Relaxed point defects in CdCuAlTe3 (Cc)

Each is one defect in a periodic cell, named by the atoms that it adds and removes. Nearby atoms may have rearranged, and its site needn't be the most stable one. Unless it was free, the lattice is the bulk crystal's, which may come from another functional.

One Te vacancy (Al8Cd8Cu8Te23, charge +2), relaxed in r2SCAN:
47
Lattice="-6.3446 6.5612 7.1694 -6.3446 -6.5612 7.1694 8.8982 6.5612 7.1338" pbc="T T T"
Cd -1.617 -1.7 3.755
Te -5.247 1.006 6.191
Te -5.018 -3.091 6.266
Te -1.206 3.388 6.299
Te -1.14 -1.221 6.421
Te -4.926 5.295 6.373
Te 2.649 5.372 6.393
Al 1.386 3.228 7.119
Cd -2.664 1.057 7.169
Cu 5.098 5.421 7.18
Cu -2.476 5.47 7.162
Te -6.443 -0.965 9.726
Te -2.659 5.524 9.721
Te 4.907 5.569 9.73
Te -2.477 -3.403 9.836
Te -6.189 3.083 9.785
Te 1.316 3.113 9.818
Te 1.395 7.794 9.932
Te -2.391 1.21 9.962
Al -3.67 3.352 10.733
Al 3.847 3.362 10.661
Cd -0.031 5.474 10.691
Cd -3.837 -1.074 10.777
Cu -7.599 1.124 10.771
Cu 0.04 1.089 10.827
Cu 3.812 7.646 10.786
Al -7.862 -2.657 10.94
Cu -3.237 7.608 10.967
Te -7.768 1.022 13.334
Te -4.047 7.551 13.323
Te -0.18 0.997 13.396
Te -3.722 3.434 13.418
Te 0.049 9.982 13.393
Te 0.097 5.381 13.509
Cd 2.521 1.065 13.74
Al 2.581 9.758 14.231
Cd -5.157 1.124 14.303
Al -8.806 3.188 14.319
Al -1.172 3.251 14.256
Cu 2.523 5.481 14.29
Cd -1.403 7.666 14.265
Cu -5.026 5.427 14.395
Te -5.227 5.563 16.942
Te -1.199 3.093 16.987
Te -1.155 7.8 17.084
Cd -2.606 5.474 17.847
Al -6.253 3.362 17.866

One Te vacancy (Al8Cd8Cu8Te23, charge +1, atomic moments summing to 0.5 μB), relaxed in r2SCAN:
47
Lattice="-6.3446 6.5612 7.1694 -6.3446 -6.5612 7.1694 8.8982 6.5612 7.1338" pbc="T T T"
Cd -1.582 -1.707 3.729
Te -5.207 1.026 6.153
Te -4.995 -3.092 6.264
Te -1.083 3.319 6.276
Te -1.153 -1.206 6.406
Te -4.95 5.277 6.353
Te 2.693 5.346 6.406
Cu -2.44 5.373 7.029
Cd -2.633 1.131 7.169
Al 1.398 3.211 7.158
Cu 5.139 5.423 7.198
Te -6.365 -1.187 9.663
Te -2.711 5.508 9.657
Te 4.932 5.597 9.746
Te -2.487 -3.416 9.846
Te -6.245 2.953 9.808
Te 1.355 3.112 9.851
Te 1.389 7.77 9.942
Te -2.389 1.219 9.97
Al -3.714 3.34 10.706
Al 3.89 3.373 10.669
Cd -0.091 5.456 10.653
Cu 3.843 7.74 10.736
Cd -3.851 -1.051 10.79
Cu -7.615 0.799 10.767
Cu 0.035 1.112 10.844
Cu -3.236 7.574 10.967
Al -8.291 -1.741 11.331
Te -7.723 1.014 13.363
Te -0.175 1.015 13.406
Te -3.731 3.439 13.39
Te -3.99 7.544 13.351
Te 0.062 9.97 13.397
Te 0.114 5.352 13.464
Cd 2.526 1.068 13.739
Cu 2.543 5.51 14.236
Cd -5.086 1.108 14.309
Al -8.79 3.194 14.326
Al -1.192 3.261 14.304
Cd -1.344 7.631 14.272
Al 2.588 9.73 14.252
Cu -5.038 5.425 14.376
Te -1.148 3.151 16.949
Te -5.303 5.558 16.93
Te -1.182 7.756 17.1
Cd -2.683 5.376 17.779
Al -6.271 3.334 17.862

One Al vacancy (Al7Cd8Cu8Te24, charge -3), loosely relaxed in r2SCAN:
47
Lattice="-6.3446 6.5612 7.1694 -6.3446 -6.5612 7.1694 8.8982 6.5612 7.1338" pbc="T T T"
Te -0.01 1.5 2.876
Cd -1.14 -0.932 3.433
Te -5.181 1.019 6.156
Te -5.008 -3.134 6.277
Te -1.188 -1.2 6.32
Te -1.133 3.467 6.258
Te -4.963 5.351 6.345
Te 2.672 5.308 6.364
Cd -2.518 1.227 7.126
Al -6.235 3.198 7.101
Al 1.264 3.225 7.181
Cu -2.481 5.411 7.232
Cu 5.122 5.465 7.199
Cd -6.393 -5.501 7.346
Cu -6.274 -1.033 7.303
Te -2.495 -3.419 9.833
Te -6.597 -1.2 9.811
Te -6.314 3.106 9.804
Te 4.997 5.537 9.782
Te -2.757 5.572 9.792
Te 1.38 3.146 9.887
Te 1.334 7.738 9.941
Te -2.432 1.207 9.972
Cd -4.047 -1.056 10.673
Cu -7.521 0.981 10.724
Al -3.772 3.34 10.664
Al 3.952 3.35 10.723
Cd -0.14 5.431 10.746
Cu -3.945 7.668 10.739
Cu 3.826 7.693 10.687
Cu 0.032 1.107 10.793
Te -7.775 1.005 13.341
Te -0.117 1.024 13.359
Te -3.788 3.432 13.366
Te -3.961 7.613 13.366
Te 0.083 9.974 13.385
Te 0.123 5.315 13.541
Cd -5.137 1.059 14.277
Al -8.794 3.218 14.286
Al -1.255 3.189 14.328
Cu -5.086 5.485 14.341
Cd -1.337 7.627 14.311
Te -1.182 3.092 16.904
Te -5.234 5.55 16.93
Te -1.141 7.747 17.125
Al -6.295 3.345 17.834
Cd -2.559 5.319 17.785

One Al vacancy (Al7Cd8Cu8Te24, charge -2, atomic moments summing to 0.8 μB), loosely relaxed in r2SCAN:
47
Lattice="-6.3446 6.5612 7.1694 -6.3446 -6.5612 7.1694 8.8982 6.5612 7.1338" pbc="T T T"
Te -0.008 1.491 2.89
Cd -1.148 -0.939 3.435
Te -5.183 1.011 6.172
Te -1.14 3.491 6.239
Te -5.017 -3.141 6.27
Te -1.183 -1.198 6.321
Te 2.673 5.316 6.349
Te -4.959 5.349 6.361
Cd -2.501 1.232 7.11
Al -6.246 3.199 7.108
Al 1.262 3.232 7.16
Cu -2.483 5.42 7.239
Cu 5.117 5.476 7.191
Cu -6.287 -1.04 7.284
Cd -6.383 -5.505 7.356
Te -2.503 -3.419 9.824
Te -6.61 -1.187 9.808
Te -6.314 3.105 9.811
Te 4.986 5.539 9.774
Te -2.737 5.576 9.801
Te 1.372 3.135 9.868
Te 1.334 7.743 9.944
Te -2.424 1.213 9.961
Cd -4.035 -1.043 10.654
Cu -7.53 0.975 10.74
Al -3.77 3.341 10.669
Al 3.94 3.347 10.71
Cu -3.937 7.654 10.743
Cu 3.816 7.68 10.692
Cu 0.03 1.099 10.793
Cd -0.111 5.429 10.751
Te -7.771 1.006 13.349
Te -0.107 1.019 13.361
Te -3.781 3.437 13.371
Te -3.965 7.604 13.361
Te 0.076 9.98 13.385
Te 0.114 5.312 13.559
Cd -5.123 1.065 14.276
Al -8.801 3.226 14.28
Al -1.257 3.174 14.34
Cu -5.086 5.488 14.344
Cd -1.335 7.636 14.306
Te -1.183 3.08 16.919
Te -5.227 5.552 16.931
Te -1.144 7.743 17.125
Al -6.301 3.351 17.835
Cd -2.551 5.313 17.795

One interstitial Te atom (Al8Cd8Cu8Te25, charge -2), loosely relaxed in r2SCAN:
49
Lattice="-6.3446 6.5612 7.1694 -6.3446 -6.5612 7.1694 8.8982 6.5612 7.1338" pbc="T T T"
Te 0.091 1.226 2.774
Cd -1.408 -1.135 3.305
Te -5.289 1.036 6.098
Te -4.944 -3.131 6.205
Te 2.608 5.358 6.184
Te -1.12 3.477 6.288
Te -4.969 5.257 6.351
Cd -6.257 -5.467 7.107
Cu 4.99 5.483 7.131
Cu -6.24 -1.109 7.196
Al 1.408 3.261 7.154
Cu -2.554 5.438 7.299
Cd -3.055 1.84 7.559
Te -2.161 -0.778 7.771
Te -6.513 3.019 9.504
Te 4.83 5.513 9.701
Te -6.464 -1.022 9.78
Te 1.265 3.145 9.842
Te -2.893 5.446 9.884
Te 1.316 7.725 9.967
Cd -3.669 -1.096 10.304
Te -2.727 1.634 10.375
Al 3.823 3.311 10.686
Cu 3.811 7.652 10.689
Al -7.479 -3.191 10.78
Cu -7.643 1.038 10.812
Cd -0.245 5.45 10.76
Cu -0.184 1.208 10.861
Cu -3.884 7.536 10.936
Al -4.305 3.607 11.21
Te -6.377 4.544 12.729
Te -0.085 10.005 13.309
Te -7.8 0.952 13.403
Te -0.022 0.964 13.419
Te -3.924 7.582 13.475
Te 0.198 5.328 13.556
Te -3.409 3.385 13.863
Al 2.436 9.731 14.061
Al -8.622 3.325 14.233
Cd -5.119 1.095 14.291
Cd -1.277 7.63 14.325
Al -0.928 3.146 14.472
Cu -4.787 5.444 14.576
Te -8.869 2.828 17.041
Te -5.405 5.59 17.033
Te -1.118 3.138 17.128
Te -1.221 7.715 17.139
Al -6.417 3.289 17.812
Cd -2.758 5.429 17.85

One interstitial Te atom (Al8Cd8Cu8Te25, charge -1, atomic moments summing to 0.6 μB), loosely relaxed in r2SCAN:
49
Lattice="-6.3446 6.5612 7.1694 -6.3446 -6.5612 7.1694 8.8982 6.5612 7.1338" pbc="T T T"
Te 0.122 1.259 2.747
Cd -1.359 -1.124 3.036
Te -5.291 0.989 6.082
Te -4.937 -3.075 6.223
Te -1.158 3.501 6.306
Te 2.595 5.374 6.341
Te -4.975 5.284 6.427
Cu 5.039 5.472 7.138
Cu -6.28 -1.101 7.236
Al 1.361 3.233 7.186
Cu -2.55 5.47 7.341
Cd -2.998 1.674 7.45
Te -1.633 -0.776 7.587
Te -6.45 2.94 9.462
Te 4.836 5.53 9.698
Te -6.48 -1.028 9.811
Te -2.58 -3.572 9.891
Te 1.274 3.133 9.876
Te -2.835 5.481 9.911
Te 1.288 7.746 9.987
Te -2.684 1.511 10.277
Cd -3.789 -1.087 10.649
Al 3.843 3.334 10.688
Cu 3.79 7.647 10.678
Al -7.501 -3.208 10.79
Cu -7.645 1.038 10.832
Cu -0.144 1.145 10.845
Cd -0.194 5.438 10.792
Cu -3.848 7.597 10.928
Al -4.196 3.558 11.125
Te -6.418 4.436 12.459
Te -0.096 9.968 13.332
Te -7.82 0.98 13.43
Te -0.06 0.987 13.412
Te -4.023 7.546 13.481
Te 0.167 5.33 13.592
Te -3.505 3.45 13.836
Al 2.455 9.717 14.027
Cd 2.608 1.145 14.223
Cd -5.156 1.146 14.327
Al -8.69 3.325 14.277
Cd -1.366 7.603 14.321
Al -1.008 3.157 14.463
Cu -5.253 5.458 14.518
Te -1.134 3.119 17.122
Te -5.246 5.571 17.115
Te -1.194 7.755 17.131
Al -6.404 3.329 17.842
Cd -2.599 5.444 17.942

One interstitial Al atom (Al9Cd8Cu8Te24, charge +3), relaxed in r2SCAN:
49
Lattice="-6.3446 6.5612 7.1694 -6.3446 -6.5612 7.1694 8.8982 6.5612 7.1338" pbc="T T T"
Te 0.184 1.242 2.78
Cd -1.327 -1.013 3.534
Te -5.049 -3.132 6.23
Te -5.32 0.984 6.171
Te -1.107 -1.112 6.34
Te -1.222 3.473 6.268
Te 2.717 5.25 6.377
Te -4.906 5.357 6.449
Al -2.515 -3.161 6.993
Cd -2.69 1.135 7.053
Al 1.319 3.148 7.071
Al -6.251 3.218 7.118
Cu -6.329 -1.135 7.194
Cu 5.165 5.461 7.164
Cu -2.438 5.588 7.361
Al -1.389 7.457 8.863
Te -6.54 -1.078 9.747
Te 4.947 5.525 9.71
Te -2.444 -3.321 9.762
Te 1.393 3.003 9.76
Te -6.331 3.143 9.838
Te -2.387 1.146 9.887
Te -2.687 5.375 9.918
Te 1.092 7.628 9.888
Cu -7.605 1.063 10.55
Al -7.564 -3.256 10.737
Al 3.915 3.347 10.674
Cu -3.638 7.668 10.677
Cd -4.047 -0.916 10.84
Cu 0.06 1.032 10.756
Al -3.854 3.087 10.757
Cu 4.054 7.593 10.837
Cd -0.023 5.085 10.906
Te -0.132 0.985 13.304
Te -7.742 1.097 13.335
Te -3.899 7.579 13.274
Te -3.723 3.456 13.402
Te 0.1 9.994 13.402
Te 0.102 5.326 13.632
Cd -4.941 1.064 14.156
Cd 2.463 1.08 14.283
Al -1.163 3.146 14.291
Cu -5.004 5.507 14.321
Cd -1.321 7.681 14.31
Te -5.134 5.537 16.889
Te -1.218 3.092 16.982
Te -1.166 7.751 17.122
Al -6.199 3.435 17.91
Cd -2.544 5.43 17.941

Te in place of one Cu atom (Al8Cd8Cu7Te25, charge +3), loosely relaxed in r2SCAN:
48
Lattice="-6.3446 6.5612 7.1694 -6.3446 -6.5612 7.1694 8.8982 6.5612 7.1338" pbc="T T T"
Te 0.133 1.231 2.787
Cd -1.334 -1.082 3.545
Al -1.264 3.246 3.609
Te -4.798 -3.45 6.107
Te -5.083 1.205 6.07
Te -1.112 -1.218 6.344
Te -1.245 3.448 6.275
Te -4.946 5.333 6.391
Te 2.651 5.317 6.386
Al 1.321 3.194 7.106
Cd -2.471 1.062 7.207
Al -6.333 3.289 7.18
Cu -2.517 5.471 7.24
Cu 5.104 5.468 7.171
Te 4.957 5.561 9.716
Te -2.453 -3.458 9.837
Te -6.278 3.141 9.843
Te 1.34 3.097 9.806
Te -2.707 5.567 9.783
Te 1.386 7.796 9.933
Te -2.421 1.232 9.967
Te -6.521 -0.957 10.169
Al 3.902 3.348 10.536
Cd -0.029 5.454 10.504
Al -3.727 3.363 10.705
Cu 3.836 7.657 10.651
Cd -3.703 -1.116 10.764
Cu 0.025 1.091 10.752
Cu -3.777 7.666 10.788
Cu -7.641 1.227 10.866
Te -0.171 0.997 13.302
Te -4.013 7.565 13.325
Te -7.747 0.986 13.396
Te -3.788 3.429 13.401
Te -0.285 5.386 13.407
Te 0.075 10.023 13.382
Cd 2.389 0.992 14.324
Cd -5.095 1.078 14.289
Al -1.294 3.088 14.302
Al -8.655 3.213 14.348
Cd -1.465 7.87 14.327
Te 2.454 5.395 14.408
Cu -5.039 5.462 14.371
Te -5.233 5.567 16.914
Te -1.217 3.158 16.99
Te -1.128 7.75 17.081
Al -6.251 3.376 17.853
Cd -2.646 5.49 17.887

Te in place of one Cu atom (Al8Cd8Cu7Te25, charge +1), loosely relaxed in r2SCAN:
48
Lattice="-6.3446 6.5612 7.1694 -6.3446 -6.5612 7.1694 8.8982 6.5612 7.1338" pbc="T T T"
Te 0.117 1.232 2.857
Cd -1.337 -1.111 3.57
Al -1.269 3.293 3.642
Te -4.755 -3.516 6.081
Te -5.195 1.048 6.123
Te -1.242 3.419 6.326
Te -1.126 -1.171 6.371
Te 2.695 5.294 6.361
Te -4.951 5.4 6.388
Cd -2.657 1.096 7.138
Al -6.177 3.21 7.056
Al 1.317 3.205 7.105
Cu -2.522 5.478 7.22
Cu 5.143 5.482 7.164
Te 4.962 5.61 9.715
Te -2.441 -3.444 9.818
Te 1.369 3.13 9.811
Te -6.257 3.173 9.778
Te -2.686 5.567 9.78
Te -2.407 1.252 9.938
Te 1.436 7.817 9.92
Te -6.544 -0.949 10.197
Cd -0.001 5.497 10.526
Al 3.944 3.392 10.566
Cd -3.72 -1.09 10.724
Cu 0.042 1.108 10.74
Al -3.741 3.361 10.701
Cu 3.888 7.724 10.729
Cu -7.632 1.29 10.845
Cu -3.762 7.672 10.789
Te -0.183 1.046 13.3
Te -3.968 7.588 13.34
Te 0.162 10.08 13.347
Te -7.711 0.993 13.381
Te -3.835 3.401 13.389
Te -0.342 5.422 13.402
Cd -5.09 1.032 14.287
Al -8.652 3.221 14.306
Al -1.321 3.156 14.284
Cu -5.033 5.475 14.349
Cd -1.397 7.964 14.284
Cd 2.362 1.015 14.387
Te 2.069 4.673 14.678
Te -5.201 5.579 16.902
Te -1.215 3.194 16.964
Te -1.117 7.796 17.036
Al -6.23 3.382 17.834
Cd -2.602 5.518 17.896

Cu in place of one Te atom (Al8Cd8Cu9Te23, charge -2, atomic moments summing to 0.5 μB), loosely relaxed in r2SCAN:
48
Lattice="-6.3446 6.5612 7.1694 -6.3446 -6.5612 7.1694 8.8982 6.5612 7.1338" pbc="T T T"
Te 0.052 1.278 2.81
Cd -1.245 -1.107 3.599
Al -1.428 3.274 3.928
Te 2.263 1.19 6.25
Cu -1.092 4.148 6.174
Te -4.937 -3.185 6.286
Te -5.076 0.963 6.269
Te 2.756 5.293 6.31
Te -1.213 -1.12 6.401
Cd -2.13 1.738 6.354
Te -4.973 5.263 6.374
Al -6.252 3.089 7.13
Al 0.955 3.431 7.159
Cu 5.159 5.449 7.197
Cu -6.247 -1.141 7.26
Cu -2.682 5.656 7.404
Te -2.384 1.296 9.638
Te -2.452 -3.438 9.819
Te -6.488 -1.194 9.843
Te -6.284 3.07 9.841
Te 4.991 5.513 9.777
Te 1.391 3.141 9.899
Te -2.698 5.576 9.914
Te 1.384 7.742 9.936
Cd -3.799 -0.973 10.646
Cu -7.542 0.962 10.742
Cu -0.042 1.112 10.723
Al -3.706 3.275 10.665
Al 3.914 3.336 10.732
Cd -0.023 5.425 10.78
Cu 3.823 7.601 10.817
Cu -3.852 7.72 10.855
Te -7.677 0.837 13.336
Te -0.137 0.997 13.306
Te -3.776 3.443 13.368
Te 0.097 9.944 13.398
Te 0.127 5.367 13.596
Al -8.661 3.158 14.246
Al -1.218 3.196 14.23
Cd -5.018 1.008 14.265
Cd 2.492 1.084 14.301
Cu -5.079 5.533 14.296
Cd -1.445 7.667 14.298
Te -1.277 3.063 16.895
Te -5.223 5.542 16.911
Te -1.13 7.75 17.121
Al -6.259 3.334 17.848
Cd -2.583 5.402 17.826

Cu in place of one Al atom (Al7Cd8Cu9Te24, charge -2), relaxed in r2SCAN:
48
Lattice="-6.3446 6.5612 7.1694 -6.3446 -6.5612 7.1694 8.8982 6.5612 7.1338" pbc="T T T"
Te 0.086 1.31 2.826
Cd -1.242 -1.017 3.497
Te -5.199 1.021 6.168
Te -1.188 3.451 6.203
Te -5.024 -3.132 6.265
Te -1.186 -1.208 6.353
Te -4.96 5.341 6.353
Te 2.654 5.323 6.363
Cd -2.554 1.191 7.133
Al -6.249 3.202 7.117
Al 1.267 3.216 7.115
Cu -6.299 -1.057 7.246
Cu -2.493 5.422 7.212
Cu 5.108 5.465 7.192
Cd -6.407 -5.494 7.255
Te -2.49 -3.424 9.838
Te -6.552 -1.071 9.782
Te -6.292 3.118 9.821
Te 1.357 3.133 9.835
Te -2.706 5.546 9.78
Te 4.959 5.547 9.77
Te 1.36 7.763 9.945
Te -2.423 1.211 9.969
Cu -7.581 -3.199 10.737
Cd -3.983 -1.072 10.691
Al -3.747 3.342 10.691
Al 3.914 3.352 10.7
Cd -0.088 5.437 10.733
Cu 3.844 7.702 10.718
Cu -7.563 1.05 10.764
Cu 0.032 1.108 10.79
Cu -3.837 7.645 10.762
Te -7.779 1.008 13.354
Te -0.135 1.023 13.357
Te -3.763 3.432 13.396
Te -3.959 7.591 13.359
Te 0.076 9.984 13.395
Te 0.122 5.331 13.538
Cd -5.145 1.078 14.288
Al -8.813 3.212 14.293
Al -1.214 3.201 14.337
Cd -1.336 7.645 14.309
Cu -5.075 5.473 14.354
Te -5.232 5.549 16.936
Te -1.148 3.115 16.962
Te -1.15 7.761 17.122
Cd -2.57 5.359 17.811
Al -6.288 3.35 17.85

Cu in place of one Al atom (Al7Cd8Cu9Te24, charge -1, atomic moments summing to 0.8 μB), relaxed in r2SCAN:
48
Lattice="-6.3446 6.5612 7.1694 -6.3446 -6.5612 7.1694 8.8982 6.5612 7.1338" pbc="T T T"
Te 0.081 1.313 2.833
Cd -1.242 -1.019 3.497
Te -5.203 1.012 6.186
Te -1.197 3.467 6.196
Te -5.031 -3.133 6.258
Te -1.18 -1.205 6.352
Te -4.958 5.341 6.364
Te 2.654 5.331 6.351
Cd -2.543 1.191 7.124
Al -6.258 3.204 7.124
Al 1.269 3.221 7.097
Cu -6.307 -1.06 7.245
Cu -2.496 5.432 7.217
Cu 5.102 5.472 7.188
Cd -6.394 -5.495 7.252
Te -2.493 -3.429 9.829
Te -6.557 -1.069 9.792
Te -6.293 3.117 9.828
Te 1.347 3.126 9.819
Te -2.69 5.552 9.786
Te 4.955 5.551 9.765
Te -2.416 1.215 9.963
Te 1.36 7.763 9.95
Cu -7.591 -3.195 10.735
Cd -3.961 -1.07 10.675
Al -3.746 3.344 10.693
Al 3.902 3.353 10.687
Cd -0.066 5.436 10.739
Cu 3.834 7.682 10.729
Cu -7.573 1.043 10.766
Cu 0.032 1.101 10.792
Cu -3.838 7.635 10.761
Te -7.776 1.007 13.354
Te -0.126 1.015 13.36
Te -3.755 3.437 13.4
Te -3.964 7.583 13.351
Te 0.072 9.988 13.394
Te 0.116 5.328 13.557
Cd -5.135 1.085 14.288
Al -8.817 3.218 14.285
Al -1.213 3.188 14.343
Cd -1.334 7.651 14.304
Cu -5.075 5.477 14.356
Te -5.226 5.555 16.936
Te -1.157 3.1 16.975
Te -1.154 7.761 17.12
Cd -2.562 5.36 17.817
Al -6.289 3.354 17.85

Cd in place of one Te atom (Al8Cd9Cu8Te23, charge -4), relaxed in r2SCAN:
48
Lattice="-6.3446 6.5612 7.1694 -6.3446 -6.5612 7.1694 8.8982 6.5612 7.1338" pbc="T T T"
Te 0.192 1.277 2.669
Cd -1.241 -0.915 3.763
Cd -0.974 3.846 6.089
Te -4.741 -3.128 6.186
Te -5.254 1.065 6.159
Te 2.855 5.343 6.376
Te -5.172 5.353 6.398
Te -1.373 -0.506 6.507
Cu -6.183 -1.172 7.023
Al 1.295 3.277 7.06
Cd -2.713 2.135 7.183
Cu 5.257 5.548 7.2
Cu -2.882 4.862 7.438
Te -6.366 -1.049 9.566
Te -2.372 -3.432 9.713
Te 1.461 3.136 9.834
Te 5.033 5.567 9.772
Te -6.392 3.129 9.929
Te -2.778 5.515 9.914
Te 1.36 7.757 9.91
Te -2.488 1.242 10.021
Cd -3.814 -1.179 10.726
Al 3.964 3.359 10.71
Cd -0.075 5.393 10.657
Cu 3.835 7.696 10.706
Al -7.478 -3.155 10.768
Cu 0.014 1.163 10.755
Al -3.835 3.309 10.816
Cu -3.732 7.757 10.799
Cu -7.508 0.891 10.859
Te -0.112 1.124 13.332
Te -7.808 0.304 13.387
Te -3.86 7.619 13.379
Te 0.028 9.977 13.401
Te -3.993 3.45 13.487
Te 0.155 5.262 13.482
Al -8.087 3.254 13.876
Cd -5.239 0.907 14.218
Cd 2.553 1.303 14.191
Al -1.356 3.242 14.23
Cu -5.251 5.644 14.313
Cd -1.262 7.574 14.296
Al 2.524 9.724 14.295
Te -1.197 3.145 16.871
Te -5.236 5.567 16.939
Te -1.091 7.736 17.121
Al -6.295 3.348 17.852
Cd -2.586 5.409 17.867

Cd in place of one Te atom (Al8Cd9Cu8Te23, charge -3, atomic moments summing to 0.5 μB), relaxed in r2SCAN:
48
Lattice="-6.3446 6.5612 7.1694 -6.3446 -6.5612 7.1694 8.8982 6.5612 7.1338" pbc="T T T"
Te 0.126 1.323 2.771
Cd -1.255 -0.964 3.716
Te -4.771 -3.14 6.228
Te -5.232 1.043 6.194
Cd -0.88 3.96 6.15
Te -5.191 5.341 6.381
Te 2.881 5.352 6.354
Te -1.329 -0.681 6.479
Cd -2.559 1.982 6.926
Cu -6.195 -1.172 7.095
Al 1.363 3.294 7.134
Cu 5.271 5.547 7.216
Cu -2.885 5.048 7.342
Te -6.409 -1.066 9.629
Te -2.404 -3.434 9.733
Te 5.012 5.562 9.783
Te -2.473 1.26 9.896
Te -6.377 3.127 9.911
Te 1.469 3.123 9.872
Te -2.751 5.494 9.852
Te 1.354 7.753 9.92
Cd -3.809 -1.123 10.697
Cu -0.024 1.148 10.741
Al 3.975 3.35 10.736
Cd -0.065 5.393 10.672
Al -7.638 -3.122 10.819
Cu -7.515 0.93 10.834
Al -3.815 3.29 10.768
Cu -3.75 7.718 10.774
Cu 3.81 7.666 10.753
Te -0.1 1.104 13.323
Te -7.761 0.458 13.377
Te -3.928 3.45 13.447
Te -3.871 7.625 13.364
Te 0.034 9.973 13.402
Te 0.159 5.277 13.497
Al -8.25 3.209 14
Cd -5.158 0.933 14.235
Al -1.319 3.233 14.219
Cd 2.532 1.295 14.282
Cu -5.194 5.615 14.301
Cd -1.273 7.584 14.301
Al 2.528 9.704 14.299
Te -1.262 3.133 16.879
Te -5.261 5.562 16.922
Te -1.096 7.734 17.125
Cd -2.625 5.436 17.843
Al -6.302 3.343 17.851

Cd in place of one Al atom (Al7Cd9Cu8Te24, charge -1), loosely relaxed in r2SCAN:
48
Lattice="-6.3446 6.5612 7.1694 -6.3446 -6.5612 7.1694 8.8982 6.5612 7.1338" pbc="T T T"
Te 0.191 1.093 2.756
Cd -1.327 -1.093 3.544
Te -5.2 1.038 6.144
Te -5.019 -3.131 6.269
Te -4.939 5.331 6.333
Te -1.18 -1.214 6.371
Te -1.179 3.438 6.416
Te 2.652 5.329 6.38
Al -6.258 3.212 7.104
Cu -6.299 -1.051 7.168
Cd -2.595 1.122 7.173
Al 1.333 3.205 7.168
Cu -2.513 5.476 7.246
Cu 5.108 5.46 7.186
Te -6.432 -0.866 9.707
Te -2.493 -3.427 9.844
Te -6.289 3.143 9.803
Te -2.675 5.539 9.804
Te 4.931 5.542 9.757
Te 1.374 3.118 9.863
Te 1.324 7.757 9.938
Te -2.414 1.226 9.985
Cd -7.547 -3.19 10.703
Cd -3.895 -1.076 10.727
Al 3.913 3.35 10.709
Al -3.755 3.35 10.686
Cd -0.065 5.42 10.736
Cu 3.781 7.65 10.713
Cu -7.59 1.126 10.794
Cu 0.036 1.105 10.793
Cu -3.753 7.638 10.808
Te -7.778 1.016 13.361
Te -0.142 1.013 13.351
Te -3.783 3.437 13.377
Te -3.953 7.582 13.375
Te 0.075 9.99 13.394
Te 0.119 5.332 13.538
Cd -5.146 1.087 14.289
Cd 2.497 1.061 14.295
Al -8.815 3.21 14.305
Al -1.239 3.204 14.254
Cd -1.323 7.653 14.299
Cu -5.07 5.469 14.359
Te -1.351 3.109 16.877
Te -5.258 5.552 16.928
Te -1.145 7.773 17.114
Cd -2.613 5.435 17.816
Al -6.29 3.352 17.858

Al in place of one Te atom (Al9Cd8Cu8Te23, charge +1), relaxed in r2SCAN:
48
Lattice="-6.3446 6.5612 7.1694 -6.3446 -6.5612 7.1694 8.8982 6.5612 7.1338" pbc="T T T"
Te 0.11 1.131 2.795
Cd -1.417 -1.087 3.581
Te -1.204 3.447 6.141
Te -5.044 -3.184 6.288
Te -5.229 1.012 6.266
Te 2.593 5.347 6.313
Te -1.181 -1.221 6.378
Te -4.94 5.32 6.379
Cd -2.549 1.147 7.125
Al 1.297 3.193 7.076
Cu -2.472 5.433 7.209
Cu 5.037 5.456 7.172
Al -6.785 -0.908 9.587
Te 4.858 5.497 9.744
Te 1.354 3.057 9.812
Te -6.261 3.214 9.818
Te -2.624 5.601 9.78
Te -2.639 -3.262 9.853
Te -2.424 1.273 9.943
Te 1.283 7.797 10
Al -7.556 -3.227 10.492
Cd -4.246 -0.753 10.712
Al 3.922 3.265 10.692
Al -3.709 3.421 10.695
Cu -7.439 1.14 10.771
Cu 0.014 1.064 10.773
Cd -0.006 5.395 10.758
Cu 3.721 7.547 10.813
Cu -3.763 7.701 10.754
Te -0.171 0.971 13.336
Te -3.965 7.561 13.334
Te -7.748 1.002 13.353
Te -3.772 3.436 13.402
Te 0.028 9.999 13.405
Te 0.069 5.299 13.653
Cu 2.522 5.468 14.189
Cd 2.447 1.016 14.31
Al -1.265 3.112 14.324
Al -8.824 3.213 14.334
Cd -1.37 7.686 14.308
Al 2.583 9.797 14.259
Cd -5.136 1.098 14.355
Cu -5.073 5.469 14.362
Te -5.231 5.535 16.931
Te -1.298 2.978 16.994
Te -1.039 7.649 17.125
Al -6.391 3.392 17.867
Cd -2.602 5.353 17.867

Al in place of one Te atom (Al9Cd8Cu8Te23, charge -1), loosely relaxed in r2SCAN:
48
Lattice="-6.3446 6.5612 7.1694 -6.3446 -6.5612 7.1694 8.8982 6.5612 7.1338" pbc="T T T"
Te 0.057 1.217 2.843
Cd -1.407 -1.086 3.52
Te 2.557 5.297 5.978
Te -5.197 1.023 6.204
Te -1.215 3.426 6.246
Te -4.982 -3.171 6.255
Te -1.191 -1.237 6.359
Te -4.954 5.339 6.428
Al 1.332 3.278 7.063
Cu 4.927 5.458 7.051
Cd -2.557 1.137 7.198
Al -6.283 3.203 7.156
Cu -2.481 5.446 7.274
Cu -5.921 -1.102 7.533
Cd -4.317 -1.144 9.7
Al -6.981 -0.77 9.749
Te 4.847 5.511 9.664
Te -2.495 -3.433 9.837
Te 1.242 3.186 9.803
Te -6.32 3.153 9.855
Te -2.66 5.543 9.858
Te 1.32 7.734 9.933
Te -2.49 1.147 10.019
Al -7.56 -3.089 10.625
Al -3.75 3.327 10.718
Al 3.774 3.368 10.676
Cu -0.002 1.109 10.77
Cu -7.707 1.173 10.79
Cu 3.754 7.572 10.756
Cu -3.825 7.652 10.803
Cd -0.061 5.471 10.938
Te -7.732 0.974 13.342
Te -0.155 1.013 13.351
Te -3.727 3.44 13.435
Te -3.949 7.579 13.384
Te 0.058 9.988 13.398
Te 0.335 5.324 13.834
Cd -5.061 0.986 14.246
Al -8.77 3.142 14.31
Cd -1.313 7.637 14.331
Cd 2.465 1.087 14.351
Al -1.181 3.196 14.354
Cu -5.081 5.465 14.368
Te -5.236 5.551 16.949
Te -1.3 3.037 17.007
Te -1.25 7.814 17.148
Al -6.295 3.346 17.855
Cd -2.596 5.414 17.896
